Relaxed structures: F-43m InSb(110) on Pbcn AlTaO4(010)

2 cells of InSb(110) on 3 of AlTaO4(010), with [1-10] along [001]; the film is strained by +2.9% and +2.5% in the plane and −1.8% along its normal. The learned potential PET-MAD placed the film on the substrate, for up to three pairs of terminations. DFT then relaxed up to 6 Å on each side of the interface, with the rest of the substrate held and the rest of the film rigid, and the same atoms of each slab alone.

The strained slab of F-43m InSb(110) alone (20 In and 20 Sb atoms), relaxed in r2SCAN+rVV10:
40
Lattice="0 4.7488 0 -13.3875 0 0 0 0 34.56" pbc="T T F"
Sb -12.596 3.514 6.87
Sb -5.907 3.518 6.879
In -7.239 1.144 7.675
In -0.542 1.14 7.669
In -11.093 3.514 9.298
In -4.398 3.515 9.301
Sb -9.477 1.14 9.373
Sb -2.78 1.141 9.368
In -7.708 1.136 11.615
In -1.014 1.136 11.615
Sb -12.775 3.51 11.615
Sb -6.081 3.51 11.615
Sb -9.428 1.136 13.881
Sb -2.734 1.136 13.881
In -11.055 3.51 13.881
In -4.361 3.51 13.881
In -7.708 1.136 16.148
In -1.014 1.136 16.148
Sb -12.775 3.51 16.148
Sb -6.081 3.51 16.148
Sb -9.428 1.136 18.414
Sb -2.734 1.136 18.414
In -11.055 3.51 18.414
In -4.361 3.51 18.414
In -7.708 1.136 20.68
In -1.014 1.136 20.68
Sb -12.775 3.51 20.681
Sb -6.081 3.51 20.681
Sb -9.428 1.136 22.947
Sb -2.734 1.136 22.947
In -11.055 3.51 22.947
In -4.361 3.51 22.947
Sb -12.824 3.515 25.193
Sb -6.131 3.515 25.193
In -7.747 1.14 25.261
In -1.053 1.14 25.261
In -10.588 3.517 26.891
In -3.894 3.517 26.891
Sb -9.255 1.142 27.69
Sb -2.561 1.142 27.69
